Relaxed crystal structures

Ba2TaO4 (I4/mmm), relaxed in HSE06:
{"group": "I4/mmm", "cell": {"a": 4.087, "c": 13.351}, "sites": [["Ba", "4e", 0, 0, 0.3515], ["Ta", "2a", 0, 0, 0], ["O", "4c", 0, 0.5, 0], ["O", "4e", 0, 0, 0.1504]]}
